Relaxed structures from a DFT study of the asymmetric 47° grain boundary (-1 0 1)/(0 0 -1) in MnP-type NiSi

They can include metastable forms and reference structures, such as a clean host or a free molecule. Learned potentials proposed many of the starting structures, and made any amorphous part.

A form of the boundary (136 Ni and 136 Si atoms), relaxed in r2SCAN:
272
Lattice="6.6893 0 0.0004 0 15.2254 0.0013 0.061 6.1184 32.0573" pbc="T T T"
Si 0.836 14.261 0.307
Si 4.18 14.26 0.315
Si 0.835 6.643 0.415
Si 4.179 6.645 0.415
Si 0.836 11.126 0.826
Si 4.183 11.128 0.826
Ni 2.51 12.722 1.005
Ni 5.857 12.722 1.003
Si 4.18 3.534 1.134
Ni 0.838 8.875 1.139
Ni 4.183 8.875 1.141
Ni 0.837 1.254 1.248
Ni 4.181 1.252 1.248
Si 0.834 3.533 1.151
Ni 2.51 5.129 1.284
Ni 5.851 5.132 1.281
Ni 2.507 10.46 2.403
Ni 5.852 10.462 2.402
Ni 0.836 14.236 2.552
Ni 4.175 14.241 2.564
Ni 2.521 2.908 2.732
Ni 5.837 2.903 2.732
Ni 0.836 6.615 2.695
Ni 4.18 6.621 2.699
Si 2.51 0.624 2.788
Si 5.846 0.62 2.794
Si 2.509 8.204 2.761
Si 5.854 8.205 2.764
Si 5.853 12.687 3.248
Si 2.51 12.684 3.251
Si 2.518 5.133 3.592
Si 5.841 5.132 3.588
Si 0.837 10.759 3.901
Si 4.18 10.758 3.898
Si 0.83 3.194 4.302
Si 4.181 3.194 4.347
Si 0.834 15.231 4.67
Si 4.169 15.235 4.72
Si 0.839 7.679 4.781
Si 4.186 7.678 4.821
Ni 2.515 9.26 4.829
Ni 5.856 9.263 4.832
Ni 0.835 12.966 4.802
Ni 4.185 12.969 4.801
Ni 2.501 1.578 4.953
Ni 5.854 1.564 4.97
Ni 0.834 5.393 5.215
Ni 4.184 5.417 5.262
Ni 0.844 10.743 6.117
Ni 4.184 10.748 6.113
Ni 2.465 14.508 6.226
Ni 5.872 14.492 6.21
Si 2.513 12.287 6.338
Si 5.862 12.28 6.337
Ni 2.452 7.08 6.436
Ni 5.918 7.078 6.436
Ni 0.815 3.057 6.523
Ni 4.197 3.075 6.57
Si 2.49 4.744 6.864
Si 5.87 4.747 6.891
Si 2.515 9.528 7.118
Si 5.861 9.534 7.122
Si 2.417 1.445 7.217
Si 5.863 1.42 7.244
Si 4.169 14.681 7.706
Si 0.833 14.694 7.784
Si 4.191 6.739 7.949
Si 0.846 6.759 8.101
Si 4.191 11.445 8.231
Si 0.856 11.479 8.23
Ni 2.429 3.227 8.577
Ni 5.925 3.181 8.613
Ni 2.538 13.123 8.648
Ni 5.853 13.102 8.613
Ni 2.554 8.098 8.793
Ni 5.835 8.096 8.79
Ni 4.023 16.658 8.86
Ni 2.562 5.622 9.236
Ni 5.821 5.609 9.231
Ni 6.093 15.616 9.392
Ni 2.521 10.579 9.505
Ni 5.877 10.577 9.499
Si 4.173 3.949 9.831
Si 0.856 4.055 9.896
Si 0.853 8.989 10.028
Si 4.233 14.169 10.009
Si 4.2 9.013 10.066
Si 0.933 14.109 10.077
Si 2.514 17.225 10.643
Si 5.912 2.19 10.758
Si 2.547 7.171 10.932
Si 5.861 7.17 10.925
Si 2.546 12.293 10.931
Si 5.893 12.315 10.908
Ni 0.857 5.628 11.502
Ni 4.213 5.586 11.469
Ni 0.858 10.685 11.543
Ni 4.218 10.715 11.547
Ni 0.851 15.83 11.531
Ni 4.284 15.849 11.464
Ni 0.914 3.104 12.102
Ni 4.168 3.093 12.077
Ni 0.859 8.139 12.208
Ni 4.209 8.147 12.228
Ni 0.88 13.247 12.189
Ni 4.213 13.276 12.161
Si 5.881 4.628 12.729
Si 2.54 4.67 12.742
Si 2.556 14.903 12.734
Si 2.538 9.752 12.791
Si 5.88 9.75 12.801
Si 5.894 14.876 12.801
Si 0.862 6.475 13.717
Si 4.214 6.458 13.697
Si 0.869 11.577 13.718
Si 4.213 11.594 13.712
Si 0.864 16.685 13.691
Si 4.219 16.692 13.663
Ni 2.544 3.016 14.281
Ni 5.881 3.021 14.3
Ni 2.542 8.076 14.304
Ni 5.877 8.071 14.311
Ni 2.545 13.199 14.265
Ni 5.885 13.182 14.287
Ni 2.541 5.537 14.964
Ni 5.88 5.536 14.966
Ni 2.542 10.637 14.985
Ni 5.88 10.636 14.99
Ni 2.555 15.728 14.954
Ni 5.872 15.728 14.984
Si 0.874 14.154 15.55
Si 0.87 3.955 15.552
Si 4.208 3.959 15.571
Si 0.866 9.028 15.559
Si 4.21 9.026 15.574
Si 4.211 14.139 15.563
Si 2.541 7.208 16.494
Si 5.878 7.193 16.507
Si 2.542 12.321 16.483
Si 5.886 12.318 16.497
Si 2.544 17.388 16.486
Si 5.882 17.391 16.505
Ni 0.881 5.618 17.073
Ni 4.197 5.619 17.103
Ni 0.872 10.711 17.067
Ni 4.21 10.71 17.072
Ni 0.872 15.811 17.091
Ni 4.211 15.809 17.093
Ni 0.875 13.275 17.746
Ni 4.207 8.148 17.791
Ni 0.867 8.164 17.769
Ni 4.21 13.271 17.753
Ni 0.872 18.326 17.757
Ni 4.208 18.33 17.776
Si 2.539 9.753 18.345
Si 5.884 9.77 18.339
Si 5.89 14.872 18.34
Si 2.533 4.655 18.394
Si 5.888 4.662 18.366
Si 2.538 14.889 18.36
Si 4.196 6.444 19.322
Si 0.858 6.471 19.255
Si 0.872 11.596 19.255
Si 4.214 11.595 19.266
Si 0.871 16.719 19.328
Si 4.212 16.677 19.314
Ni 2.543 13.199 19.828
Ni 5.893 13.207 19.848
Ni 2.539 8.071 19.896
Ni 5.872 8.1 19.868
Ni 5.838 18.242 19.955
Ni 2.584 18.254 19.98
Ni 5.901 5.516 20.526
Ni 2.534 10.632 20.51
Ni 5.894 10.661 20.513
Ni 2.468 5.498 20.593
Ni 5.895 15.719 20.554
Ni 2.539 15.761 20.588
Si 0.859 9.031 21.148
Si 4.206 9.053 21.125
Si 0.891 14.176 21.132
Si 4.205 14.176 21.125
Si 0.84 19.156 21.298
Si 4.238 4.121 21.413
Si 2.519 7.178 22.048
Si 5.819 7.238 21.98
Si 2.553 12.334 21.991
Si 5.899 12.358 22.029
Si 5.896 17.292 22.161
Si 2.58 17.397 22.226
Ni 0.875 10.77 22.558
Ni 4.231 10.768 22.552
Ni 0.659 5.731 22.665
Ni 0.931 15.738 22.826
Ni 4.19 15.725 22.821
Ni 2.729 4.689 23.196
Ni 4.198 13.249 23.264
Ni 0.918 13.251 23.266
Ni 0.899 8.245 23.443
Ni 4.214 8.224 23.409
Ni 0.827 18.165 23.443
Ni 4.324 18.119 23.48
Si 2.561 9.901 23.826
Si 5.896 9.867 23.826
Si 5.906 14.588 23.956
Si 2.562 14.608 24.108
Si 5.919 6.653 24.273
Si 2.583 6.666 24.351
Si 0.889 19.927 24.813
Si 4.335 19.902 24.84
Si 0.891 11.813 24.935
Si 4.237 11.819 24.939
Si 0.882 16.6 25.165
Si 4.263 16.602 25.193
Ni 2.555 18.272 25.486
Ni 5.937 18.289 25.533
Ni 0.834 14.268 25.62
Ni 4.3 14.266 25.621
Si 0.891 9.066 25.72
Si 4.239 9.06 25.719
Ni 4.287 6.839 25.83
Ni 0.88 6.855 25.847
Ni 2.568 10.599 25.944
Ni 5.908 10.604 25.939
Ni 2.569 15.93 26.795
Ni 5.918 15.954 26.841
Ni 0.898 19.782 27.087
Ni 4.251 19.769 27.104
Ni 0.896 12.084 27.224
Ni 4.237 12.086 27.227
Si 2.566 13.668 27.236
Si 2.583 6.112 27.337
Ni 2.568 8.377 27.255
Ni 5.917 8.38 27.255
Si 5.913 13.667 27.276
Si 5.918 6.116 27.387
Si 2.571 18.152 27.709
Si 5.922 18.153 27.755
Si 2.572 10.589 28.159
Si 5.916 10.588 28.156
Si 0.911 16.215 28.469
Si 4.234 16.214 28.464
Si 0.899 8.66 28.809
Si 4.242 8.663 28.805
Si 0.899 13.142 29.293
Si 4.243 13.143 29.296
Ni 0.916 18.444 29.325
Ni 4.231 18.439 29.324
Si 0.906 20.727 29.263
Si 4.243 20.723 29.268
Ni 2.572 14.725 29.357
Ni 5.916 14.732 29.362
Ni 2.577 7.105 29.492
Ni 5.916 7.111 29.505
Ni 0.9 10.885 29.654
Ni 4.245 10.886 29.654
Ni 0.901 16.215 30.775
Ni 4.243 16.218 30.772
Ni 2.571 20.095 30.808
Ni 5.915 20.093 30.809
Ni 2.569 12.472 30.916
Ni 5.914 12.472 30.918
Si 2.572 17.813 30.922
Si 5.918 17.813 30.906
Ni 0.896 8.625 31.054
Ni 4.243 8.625 31.052
Si 2.569 10.219 31.231
Si 5.916 10.221 31.231
Si 2.574 14.702 31.642
Si 5.917 14.704 31.642
Si 2.572 7.086 31.742
Si 5.917 7.085 31.749

A form of the boundary (142 Ni and 142 Si atoms), relaxed in r2SCAN:
284
Lattice="6.6893 0 -0.0001 0 15.2254 -0.0123 -0.0038 4.8051 33.3628" pbc="T T T"
Ni 2.51 0.807 0.696
Ni 5.85 0.809 0.694
Ni 0.835 4.544 0.74
Ni 4.181 4.544 0.742
Ni 2.498 8.424 0.656
Ni 5.861 8.426 0.66
Ni 0.835 12.201 0.738
Ni 4.18 12.205 0.738
Si 2.507 6.138 0.873
Si 5.855 6.137 0.881
Si 2.509 13.783 0.917
Si 5.85 13.785 0.915
Si 2.508 10.665 1.505
Si 5.854 10.665 1.507
Si 2.509 3.023 1.555
Si 5.853 3.024 1.556
Si 0.836 8.735 2.2
Si 4.178 8.729 2.168
Si 0.834 1.116 2.278
Si 4.182 1.112 2.286
Si 0.836 5.579 2.853
Si 4.18 5.577 2.857
Ni 2.511 7.189 2.935
Ni 5.853 7.191 2.937
Si 0.835 13.222 2.901
Si 4.181 13.215 2.928
Ni 0.837 3.321 3.121
Ni 4.181 3.323 3.125
Ni 0.838 10.959 3.066
Ni 4.18 10.952 3.054
Ni 2.506 14.798 3.069
Ni 5.855 14.797 3.071
Ni 2.503 4.961 4.398
Ni 5.855 4.961 4.399
Ni 0.835 8.739 4.427
Ni 4.181 8.684 4.384
Ni 0.837 1.091 4.505
Ni 4.179 1.088 4.511
Ni 2.481 12.631 4.517
Ni 5.876 12.632 4.518
Si 2.522 10.313 4.607
Si 5.839 10.315 4.605
Si 2.509 2.7 4.884
Si 5.849 2.698 4.884
Si 2.496 7.208 5.148
Si 5.865 7.207 5.15
Si 2.48 14.858 5.365
Si 5.882 14.859 5.364
Si 0.835 5.346 5.963
Si 4.179 5.3 5.964
Si 4.179 12.956 6.157
Si 0.836 12.822 6.273
Si 4.183 9.667 6.49
Ni 0.836 2.353 6.596
Ni 4.181 2.367 6.602
Ni 4.18 7.469 6.648
Si 0.838 9.8 6.561
Ni 0.836 7.535 6.666
Ni 2.609 11.274 6.66
Ni 5.755 11.275 6.658
Ni 2.493 4.156 6.9
Ni 5.867 4.157 6.9
Ni 4.182 15.124 6.918
Ni 0.836 15.086 6.99
Si 2.507 1.51 7.778
Si 5.857 1.511 7.779
Si 2.484 6.433 7.785
Si 5.877 6.434 7.785
Ni 0.836 11.305 8.329
Si 4.181 11.428 8.349
Si 0.835 3.429 8.61
Si 4.18 3.432 8.603
Si 4.18 8.312 8.733
Si 0.835 8.583 8.711
Si 0.836 13.505 8.665
Si 4.18 13.797 8.724
Ni 2.405 15.069 9.305
Ni 5.956 15.068 9.303
Ni 2.512 4.842 9.385
Ni 5.847 4.843 9.385
Ni 2.656 9.96 9.412
Ni 5.704 9.958 9.413
Ni 2.589 12.525 9.942
Ni 5.771 12.524 9.939
Ni 2.518 2.346 10.006
Ni 5.843 2.346 10.008
Ni 2.45 7.425 9.988
Ni 5.91 7.425 9.988
Si 0.836 5.799 10.618
Si 4.18 5.853 10.597
Si 0.835 10.945 10.589
Si 0.836 16.05 10.646
Si 4.181 16.001 10.556
Si 4.18 10.901 10.806
Si 5.863 14.149 11.505
Si 2.495 14.151 11.507
Si 2.515 4.003 11.558
Si 5.845 4.004 11.559
Si 2.513 9.08 11.565
Si 5.845 9.08 11.565
Ni 0.835 7.498 12.138
Ni 0.835 2.442 12.175
Ni 4.179 2.416 12.15
Ni 4.18 7.494 12.151
Ni 0.835 12.578 12.156
Ni 4.178 12.618 12.184
Ni 0.836 4.959 12.832
Ni 4.18 4.964 12.827
Ni 0.835 10.045 12.809
Ni 0.834 15.113 12.806
Ni 4.181 15.114 12.774
Ni 4.179 10.03 12.904
Si 2.505 6.549 13.415
Si 5.855 6.548 13.414
Si 2.5 11.645 13.443
Si 5.857 11.645 13.441
Si 2.509 16.696 13.416
Si 5.849 16.697 13.416
Si 4.179 3.289 14.343
Si 0.836 8.374 14.334
Si 0.835 3.29 14.36
Si 4.179 8.348 14.371
Si 0.835 13.459 14.356
Si 4.179 13.471 14.359
Ni 2.508 4.882 14.942
Ni 5.849 4.882 14.941
Ni 5.857 9.961 14.95
Ni 2.501 9.962 14.954
Ni 2.507 15.039 14.952
Ni 5.85 15.041 14.952
Ni 2.511 2.347 15.625
Ni 5.848 2.347 15.626
Ni 2.497 7.421 15.622
Ni 5.862 7.42 15.619
Ni 2.508 12.505 15.638
Ni 5.851 12.507 15.634
Si 0.834 5.827 16.211
Si 4.18 5.832 16.209
Si 0.832 10.915 16.22
Si 4.181 10.915 16.213
Si 0.836 15.989 16.22
Si 4.178 15.986 16.223
Si 2.507 4.018 17.144
Si 5.849 4.015 17.146
Si 5.853 9.089 17.147
Si 2.503 9.088 17.154
Si 2.505 14.172 17.158
Si 5.851 14.177 17.156
Ni 0.834 7.497 17.732
Ni 4.177 7.499 17.729
Ni 0.823 12.584 17.748
Ni 4.187 12.583 17.745
Ni 0.837 17.657 17.741
Ni 4.174 17.657 17.741
Ni 0.835 4.963 18.415
Ni 4.178 4.964 18.415
Ni 0.828 10.043 18.417
Ni 4.184 10.042 18.413
Ni 0.836 15.122 18.425
Ni 4.177 15.121 18.425
Si 2.506 6.533 19.008
Si 5.85 6.544 19.01
Si 5.849 11.63 19.032
Si 2.506 11.656 18.996
Si 2.506 16.715 19.024
Si 5.85 16.713 19.006
Si 0.828 8.358 19.925
Si 4.184 8.359 19.923
Si 0.836 3.306 19.951
Si 4.176 3.308 19.951
Si 0.83 13.455 19.953
Si 4.18 13.454 19.952
Ni 2.506 9.973 20.462
Ni 2.505 15.04 20.54
Ni 5.849 15.044 20.535
Ni 2.504 4.889 20.593
Ni 5.851 4.891 20.561
Ni 5.85 9.958 20.558
Ni 2.506 7.385 21.182
Ni 5.85 7.426 21.21
Ni 2.505 12.509 21.216
Ni 5.85 12.505 21.229
Ni 2.506 17.588 21.216
Ni 5.85 17.561 21.191
Si 0.84 10.924 21.801
Si 4.172 10.923 21.802
Si 0.84 16 21.808
Si 4.17 16 21.808
Si 0.822 5.854 21.861
Si 4.19 5.853 21.86
Si 2.505 9.102 22.561
Si 5.849 3.954 22.72
Si 5.849 14.205 22.748
Si 2.503 4.003 22.81
Si 5.85 9.058 22.778
Si 2.505 14.151 22.77
Ni 0.914 7.479 23.427
Ni 4.096 7.479 23.425
Ni 0.775 12.579 23.378
Ni 4.235 12.579 23.379
Ni 0.842 17.657 23.359
Ni 4.167 17.657 23.36
Ni 0.981 10.045 23.954
Ni 4.029 10.043 23.954
Ni 0.838 15.16 23.981
Ni 4.173 15.161 23.982
Ni 0.729 4.935 24.063
Ni 4.28 4.935 24.062
Si 2.505 6.206 24.643
Si 2.505 11.691 24.634
Si 5.849 6.499 24.702
Si 5.85 11.421 24.656
Si 2.505 16.572 24.764
Si 5.85 16.574 24.757
Si 2.504 8.575 25.017
Ni 5.849 8.699 25.038
Si 0.808 13.57 25.582
Si 4.201 13.57 25.582
Si 0.828 18.493 25.588
Si 4.178 18.493 25.588
Ni 2.503 4.879 26.449
Ni 5.849 4.918 26.377
Ni 0.818 15.847 26.466
Ni 4.192 15.847 26.467
Ni 0.93 8.728 26.709
Ni 4.076 8.729 26.707
Ni 2.505 12.535 26.719
Ni 5.849 12.468 26.701
Si 5.847 10.203 26.806
Ni 2.504 17.637 26.765
Ni 5.849 17.651 26.771
Si 2.502 10.337 26.877
Si 5.849 7.182 27.093
Si 2.506 7.048 27.209
Si 2.506 14.703 27.403
Si 5.85 14.658 27.403
Si 0.803 5.144 28.003
Si 4.205 5.146 28.002
Si 0.82 12.797 28.217
Si 4.189 12.796 28.218
Si 0.836 17.305 28.483
Si 4.176 17.304 28.482
Ni 0.809 7.372 28.848
Ni 4.204 7.373 28.849
Si 0.846 9.689 28.761
Si 4.163 9.69 28.76
Ni 5.85 11.264 28.94
Ni 2.506 18.915 28.856
Ni 5.848 18.913 28.862
Ni 2.504 11.32 28.982
Ni 0.83 15.043 28.968
Ni 4.182 15.042 28.968
Ni 2.504 16.681 30.242
Ni 5.848 16.683 30.245
Ni 0.83 5.206 30.296
Ni 4.179 5.205 30.297
Ni 5.847 9.044 30.301
Ni 2.505 9.051 30.313
Si 2.504 6.789 30.439
Ni 0.832 12.813 30.43
Ni 4.174 12.814 30.431
Si 5.85 6.781 30.466
Si 2.504 14.426 30.51
Si 5.848 14.424 30.513
Si 2.503 18.891 31.081
Si 5.851 18.888 31.089
Si 2.507 11.274 31.199
Si 5.849 11.269 31.166
Si 0.832 16.98 31.81
Si 4.176 16.98 31.812
Si 0.831 9.338 31.86
Si 4.177 9.339 31.862
Si 4.176 6.22 32.45
Si 0.835 6.218 32.452
Si 0.83 13.867 32.486
Si 4.178 13.866 32.494
Ni 2.505 7.799 32.628
Ni 5.85 7.803 32.629
Ni 2.504 15.46 32.624
Ni 5.85 15.459 32.627
Ni 0.824 11.577 32.707
Ni 4.187 11.58 32.711
Ni 0.835 19.195 32.672
Ni 4.175 19.196 32.671

A form of the boundary (136 Ni and 136 Si atoms), relaxed in r2SCAN:
272
Lattice="6.6893 0 -0.0009 0 15.2254 -0.0009 -0.0011 6.0944 32.0794" pbc="T T T"
Si 0.835 14.259 0.313
Si 4.18 14.259 0.313
Si 0.835 6.645 0.414
Si 4.179 6.645 0.414
Si 0.837 11.126 0.832
Si 4.182 11.126 0.832
Ni 2.511 12.719 1.007
Ni 5.855 12.719 1.007
Si 0.836 3.535 1.136
Si 4.18 3.536 1.136
Ni 0.838 8.874 1.142
Ni 4.182 8.874 1.142
Ni 0.836 1.254 1.245
Ni 4.181 1.254 1.245
Ni 2.509 5.133 1.279
Ni 5.853 5.134 1.279
Ni 2.507 10.459 2.411
Ni 5.851 10.46 2.411
Ni 0.834 14.237 2.557
Ni 4.179 14.237 2.557
Ni 2.506 2.907 2.723
Ni 5.852 2.907 2.723
Ni 0.834 6.622 2.698
Ni 4.179 6.621 2.698
Si 2.507 0.622 2.783
Si 5.852 0.622 2.783
Si 2.508 8.206 2.772
Si 5.852 8.206 2.772
Si 2.507 12.684 3.253
Si 5.852 12.684 3.253
Si 2.506 5.135 3.587
Si 5.853 5.135 3.587
Si 0.834 10.761 3.911
Si 4.179 10.761 3.911
Si 0.834 3.199 4.314
Si 4.179 3.198 4.313
Si 0.835 15.232 4.697
Si 4.18 15.232 4.696
Si 0.835 7.675 4.811
Si 4.18 7.676 4.807
Ni 2.508 9.265 4.845
Ni 5.853 9.264 4.845
Ni 0.836 12.969 4.801
Ni 4.181 12.968 4.801
Ni 2.508 1.577 4.942
Ni 5.853 1.577 4.942
Ni 0.835 5.398 5.243
Ni 4.18 5.396 5.239
Ni 0.833 10.761 6.13
Ni 4.178 10.76 6.131
Ni 2.506 14.525 6.219
Ni 5.85 14.526 6.219
Ni 2.512 7.07 6.438
Ni 5.845 7.07 6.438
Si 2.507 12.309 6.35
Si 5.852 12.31 6.35
Ni 0.833 3.07 6.544
Ni 4.177 3.07 6.544
Si 2.507 4.733 6.893
Si 5.85 4.733 6.893
Si 2.504 9.543 7.134
Si 5.851 9.543 7.133
Si 2.505 1.461 7.206
Si 5.854 1.461 7.206
Si 0.834 14.789 7.79
Si 4.178 14.789 7.79
Si 0.835 6.738 8.018
Si 4.179 6.748 8.032
Si 0.834 11.496 8.245
Si 4.179 11.497 8.245
Ni 2.507 3.162 8.618
Ni 5.849 3.162 8.618
Ni 2.507 13.144 8.637
Ni 5.852 13.144 8.637
Ni 2.501 8.09 8.794
Ni 5.856 8.09 8.794
Ni 2.505 5.603 9.239
Ni 5.852 5.603 9.239
Ni 2.505 15.649 9.34
Ni 5.848 15.649 9.339
Ni 2.507 10.571 9.506
Ni 5.85 10.571 9.506
Si 0.834 4.01 9.873
Si 4.179 4.012 9.874
Si 0.835 8.991 10.049
Si 4.18 8.988 10.044
Si 0.834 14.104 10.076
Si 4.179 14.104 10.076
Si 2.505 2.171 10.757
Si 5.85 2.171 10.757
Si 2.504 7.163 10.931
Si 5.851 7.163 10.93
Si 2.505 12.272 10.945
Si 5.849 12.272 10.946
Ni 0.834 5.608 11.496
Ni 4.179 5.609 11.496
Ni 0.834 15.821 11.504
Ni 4.179 15.822 11.504
Ni 0.833 10.675 11.558
Ni 4.178 10.673 11.557
Ni 0.833 3.095 12.112
Ni 4.178 3.095 12.112
Ni 0.833 8.132 12.225
Ni 4.178 8.131 12.222
Ni 0.833 13.238 12.196
Ni 4.177 13.238 12.197
Si 2.505 4.653 12.752
Si 5.85 4.653 12.752
Si 2.505 9.732 12.81
Si 5.849 9.732 12.81
Si 2.505 14.868 12.781
Si 5.85 14.868 12.781
Si 0.834 6.459 13.721
Si 4.179 6.46 13.72
Si 0.833 11.563 13.73
Si 4.178 11.563 13.729
Si 0.835 16.673 13.686
Si 4.179 16.673 13.686
Ni 2.506 3.007 14.297
Ni 5.851 3.007 14.297
Ni 2.506 8.059 14.321
Ni 5.85 8.059 14.321
Ni 2.506 13.172 14.289
Ni 5.85 13.172 14.289
Ni 2.506 5.525 14.978
Ni 5.851 5.525 14.978
Ni 2.505 10.62 15.001
Ni 5.85 10.619 15.002
Ni 2.506 15.713 14.978
Ni 5.851 15.713 14.978
Si 0.834 3.945 15.574
Si 4.179 3.944 15.574
Si 0.834 9.012 15.58
Si 4.178 9.012 15.58
Si 0.834 14.131 15.565
Si 4.179 14.131 15.565
Si 2.505 7.187 16.514
Si 5.85 7.187 16.515
Si 2.506 12.306 16.499
Si 5.85 12.306 16.5
Si 2.505 17.374 16.506
Si 5.85 17.373 16.505
Ni 0.833 5.605 17.101
Ni 4.178 5.605 17.101
Ni 0.834 10.699 17.078
Ni 4.179 10.698 17.078
Ni 0.833 15.793 17.101
Ni 4.177 15.793 17.101
Ni 0.833 8.146 17.791
Ni 4.178 8.146 17.791
Ni 0.834 13.259 17.758
Ni 4.178 13.259 17.759
Ni 0.833 18.311 17.782
Ni 4.178 18.311 17.782
Si 5.85 9.755 18.349
Si 2.505 4.645 18.393
Si 5.849 4.645 18.394
Si 2.506 9.755 18.35
Si 2.505 14.858 18.359
Si 5.85 14.859 18.359
Si 0.834 6.45 19.298
Si 4.179 6.45 19.298
Si 0.835 11.586 19.269
Si 4.179 11.586 19.269
Si 0.834 16.665 19.327
Si 4.178 16.665 19.327
Ni 2.507 8.08 19.883
Ni 5.851 8.08 19.883
Ni 2.506 13.187 19.858
Ni 5.851 13.186 19.855
Ni 2.506 18.223 19.968
Ni 5.85 18.223 19.968
Ni 2.506 10.645 20.523
Ni 5.851 10.643 20.522
Ni 2.505 5.496 20.575
Ni 5.85 5.497 20.575
Ni 2.505 15.709 20.584
Ni 5.85 15.71 20.584
Si 0.834 9.046 21.134
Si 4.179 9.046 21.134
Si 0.833 14.155 21.149
Si 4.18 14.155 21.149
Si 0.834 19.147 21.323
Si 4.178 19.147 21.323
Si 2.505 7.214 22.004
Si 5.85 7.214 22.004
Si 2.504 12.33 22.036
Si 5.849 12.327 22.03
Si 2.505 17.306 22.206
Si 5.85 17.308 22.206
Ni 0.833 10.747 22.574
Ni 4.177 10.747 22.574
Ni 0.836 5.669 22.74
Ni 4.179 5.669 22.74
Ni 0.832 15.715 22.841
Ni 4.179 15.715 22.84
Ni 0.828 13.228 23.286
Ni 4.183 13.228 23.286
Ni 0.832 8.174 23.442
Ni 4.177 8.174 23.442
Ni 0.835 18.156 23.462
Ni 4.177 18.156 23.462
Si 2.505 9.821 23.835
Si 5.849 9.822 23.835
Si 2.505 14.57 24.048
Si 5.849 14.58 24.061
Si 2.506 6.529 24.289
Si 5.85 6.529 24.29
Si 0.833 11.775 24.946
Si 4.18 11.775 24.946
Si 0.83 19.857 24.874
Si 4.179 19.857 24.874
Si 0.834 16.585 25.187
Si 4.177 16.585 25.186
Ni 2.506 18.248 25.535
Ni 5.851 18.248 25.536
Ni 0.839 14.248 25.642
Ni 4.172 14.248 25.642
Si 0.832 9.008 25.73
Si 4.177 9.008 25.73
Ni 0.834 6.792 25.861
Ni 4.177 6.792 25.861
Ni 2.506 10.558 25.949
Ni 5.851 10.557 25.95
Ni 2.504 15.922 26.841
Ni 5.848 15.92 26.837
Ni 0.831 19.741 27.138
Ni 4.176 19.741 27.138
Ni 0.831 12.053 27.235
Ni 4.176 12.053 27.235
Ni 2.503 8.35 27.279
Ni 5.848 8.349 27.279
Si 2.504 13.642 27.273
Si 5.848 13.642 27.269
Si 2.504 6.086 27.384
Si 5.849 6.086 27.383
Si 2.505 18.119 27.766
Si 5.85 18.119 27.766
Si 2.505 10.557 28.168
Si 5.849 10.557 28.169
Si 0.831 16.183 28.492
Si 4.177 16.183 28.492
Si 0.832 8.634 28.827
Si 4.176 8.634 28.827
Si 0.831 13.112 29.308
Si 4.176 13.112 29.308
Si 0.832 20.696 29.297
Si 4.177 20.696 29.296
Ni 2.505 14.697 29.382
Ni 5.85 14.696 29.381
Ni 0.832 18.411 29.357
Ni 4.177 18.411 29.357
Ni 2.505 7.08 29.523
Ni 5.85 7.081 29.522
Ni 0.832 10.858 29.668
Ni 4.177 10.858 29.668
Ni 0.83 16.184 30.801
Ni 4.175 16.185 30.801
Ni 2.503 20.064 30.835
Ni 5.847 20.064 30.835
Ni 2.501 12.444 30.937
Ni 5.846 12.444 30.938
Si 2.504 17.782 30.943
Si 5.848 17.783 30.944
Ni 0.829 8.599 31.073
Ni 4.173 8.598 31.073
Si 2.502 10.192 31.247
Si 5.847 10.192 31.247
Si 2.505 14.673 31.666
Si 5.849 14.673 31.666
Si 2.504 7.059 31.767
Si 5.848 7.059 31.766
